Relaxed structures from a DFT study of the aqueous equilibrium [Cu(H2O)6]²⁺ + C2H2N3⁻ ⇌ [Cu(C2H2N3)(H2O)4]⁺ + 2 H2O; ligand, in any protonation state: 1,2,3-triazole

They can include metastable forms and fragments. Learned potentials proposed many of the starting structures.

A dissolved species (2 C, 1 Cu, 12 H, 3 N and 5 O atoms, charge +1, doublet), relaxed in B3LYP-D4 in a continuum of water:
23
pbc="F F F"
Cu -0.343 0.785 0.091
C 1.724 -2.544 -0.805
C 1.084 -2.961 0.368
N 0.328 -1.936 0.803
N 0.508 -0.955 -0.069
N 1.338 -1.278 -1.049
H 2.415 -3.072 -1.46
H 1.129 -3.91 0.898
O -1.231 2.591 0.197
O 0.734 1.336 -1.619
O 1.354 1.778 1.377
O -1.2 0.075 1.862
O -2.265 0.179 -1.109
H -2.397 0.709 -1.91
H 1.507 1.279 2.195
H -0.874 -0.858 1.857
H -0.819 3.155 0.874
H 1.162 0.476 -1.849
H 0.167 1.564 -2.374
H -2.169 0.019 1.814
H 2.204 1.748 0.911
H -2.175 2.553 0.427
H -2.182 -0.732 -1.43

A dissolved species (2 C, 1 Cu, 10 H, 3 N and 4 O atoms, charge +1, doublet), relaxed in B3LYP-D4 in a continuum of water:
20
pbc="F F F"
Cu -0.015 0.411 0.891
C 1.176 -2.031 -2.061
C -0.064 -2.605 -1.753
N -0.608 -1.885 -0.757
N 0.266 -0.927 -0.482
N 1.35 -0.979 -1.243
H 1.92 -2.315 -2.802
H -0.57 -3.467 -2.184
O -1.068 1.983 -0.348
O -0.124 1.502 2.568
O -1.693 -0.63 1.417
O 1.911 1.009 0.566
H -0.897 2.898 -0.077
H -0.811 1.948 -1.283
H 0.357 2.347 2.544
H -1.029 1.72 2.852
H -2.511 -0.108 1.363
H -1.747 -1.308 0.699
H 2.158 0.49 -0.238
H 2.001 1.946 0.328

A dissolved species (2 C, 1 Cu, 8 H, 3 N and 3 O atoms, charge +1, doublet), relaxed in B3LYP-D4 in a continuum of water:
17
pbc="F F F"
Cu 0.617 0.55 0.781
C -1.936 -1.669 -1.343
C -1.67 -0.65 -2.268
N -0.808 0.205 -1.694
N -0.572 -0.28 -0.483
N -1.228 -1.405 -0.233
H -2.577 -2.545 -1.423
H -2.043 -0.5 -3.279
O 1.841 1.396 2.077
O 0.879 2.033 -0.538
O 0.107 -0.879 2.089
H -0.455 -1.493 1.554
H 2.58 1.906 1.703
H 1.799 2.206 -0.802
H 0.842 -1.404 2.45
H 2.224 0.812 2.754
H 0.4 1.719 -1.344

A dissolved species (2 C, 1 Cu, 10 H, 3 N and 4 O atoms, charge +1, doublet), relaxed in B3LYP-D4 in a continuum of water:
20
pbc="F F F"
Cu -0.14 -0.064 1.078
C 2.096 -0.296 -2.478
C 2.016 0.055 -1.145
N 0.766 -0.273 -0.724
N 0.079 -0.8 -1.707
N 0.878 -0.813 -2.757
H 2.889 -0.223 -3.217
H 2.756 0.503 -0.489
O -1.562 1.679 0.465
O -0.937 -0.386 2.965
O -1.53 -1.44 0.443
O 1.208 0.952 1.931
H 0.541 -1.188 -3.646
H -2.382 1.385 0.039
H -1.856 2.195 1.233
H -1.908 -0.404 3.006
H -0.662 0.326 3.566
H -1.49 -1.498 -0.531
H -2.45 -1.218 0.665
H 1.686 1.509 1.301

A dissolved species with 12 outer waters (2 C, 1 Cu, 36 H, 3 N and 17 O atoms, charge +1, doublet), relaxed in B3LYP-D4 in a continuum of water:
59
pbc="F F F"
Cu 0.603 -0.359 0.214
C 1.568 -4.312 0.653
C 1.816 -3.822 1.936
N 1.599 -2.495 1.906
N 1.241 -2.192 0.661
N 1.21 -3.266 -0.111
H 1.626 -5.323 0.254
H 2.132 -4.333 2.843
O -0.229 1.451 -0.122
O 1.313 -0.412 -1.733
O 2.667 0.742 0.879
O 0.088 -0.14 2.195
O -1.433 -1.377 -0.738
H -2.138 -0.78 -1.084
H 3.069 0.283 1.654
H 0.507 -0.904 2.638
H 0.328 2.18 0.257
H 0.998 -1.226 -2.204
H 0.934 0.352 -2.245
H -0.886 -0.225 2.381
H 3.296 0.671 0.126
H -1.152 1.544 0.256
H -1.103 -1.87 -1.512
O 1.665 3.186 0.653
H 2.166 2.373 0.926
H 1.664 3.787 1.413
O 3.464 -0.727 3.064
H 2.764 -1.376 2.809
H 3.148 -0.325 3.887
O -3.335 0.42 -1.596
H -3.242 0.942 -0.757
H -4.252 0.11 -1.617
O -2.249 -2.878 1.364
H -1.932 -2.408 0.55
H -1.456 -3.294 1.736
O -3.649 3.933 1.801
H -4.311 4.361 1.234
H -2.948 4.597 1.898
O 2.598 3.162 -2.031
H 2.308 3.331 -1.11
H 1.798 2.798 -2.463
O -2.551 -0.482 2.572
H -2.912 -0.506 3.471
H -2.564 -1.416 2.23
O -2.221 1.278 -3.981
H -2.215 0.503 -4.562
H -2.669 0.975 -3.156
O 0.2 1.813 -2.793
H -0.61 1.64 -3.334
H -0.132 1.861 -1.869
O -2.72 1.574 0.759
H -3.058 2.421 1.138
H -2.788 0.889 1.463
O 3.906 0.704 -1.606
H 3.133 0.135 -1.801
H 3.56 1.608 -1.796
O 0.245 -2.737 -2.567
H 0.645 -3.126 -1.733
H 0.494 -3.313 -3.305

A dissolved species with 12 outer waters (2 C, 1 Cu, 34 H, 3 N and 16 O atoms, charge +1, doublet), relaxed in B3LYP-D4 in a continuum of water:
56
pbc="F F F"
Cu 0.58 -1.02 0.569
C 2.564 -3.476 -1.947
C 1.481 -4.297 -1.625
N 0.671 -3.596 -0.81
N 1.239 -2.409 -0.65
N 2.38 -2.3 -1.319
H 3.43 -3.661 -2.58
H 1.248 -5.314 -1.932
O -0.924 -0.01 -0.813
O 0.188 0.159 2.111
O -0.783 -2.368 1.297
O 2.278 0.035 0.209
H -0.919 0.976 -0.87
H -0.909 -0.336 -1.745
H 0.645 1.046 2.112
H -0.766 0.351 2.297
H -1.689 -1.983 1.138
H -0.703 -3.148 0.712
H 2.786 -0.565 -0.379
H 2.072 0.83 -0.363
O 1.239 2.611 2.264
H 1.597 2.762 3.171
H 1.932 2.922 1.629
O 1.751 2.011 -1.526
H 1.717 1.338 -2.253
H 0.825 2.314 -1.386
O -2.377 0.987 2.577
H -2.65 1.04 3.505
H -2.138 1.909 2.31
O -2.973 -0.937 0.664
H -2.341 -0.531 0.016
H -2.998 -0.285 1.398
O -1.838 -3.401 -2.279
H -2.657 -3.239 -1.752
H -1.126 -3.553 -1.624
O 1.738 -0.123 -3.26
H 0.82 -0.46 -3.354
H 2.153 -0.769 -2.656
O -0.899 -1.094 -3.32
H -1.537 -0.731 -3.952
H -1.276 -1.966 -3.019
O -0.856 2.717 -0.939
H -1.081 3.043 -0.031
H -1.465 3.156 -1.551
O 2.209 3.004 4.81
H 2.416 2.166 5.253
H 1.56 3.431 5.392
O 3.127 3.398 0.433
H 2.759 2.986 -0.379
H 3.132 4.351 0.255
O -4.162 -2.884 -0.86
H -4.437 -3.633 -0.31
H -3.871 -2.191 -0.224
O -1.288 3.328 1.671
H -0.346 3.187 1.96
H -1.529 4.223 1.954
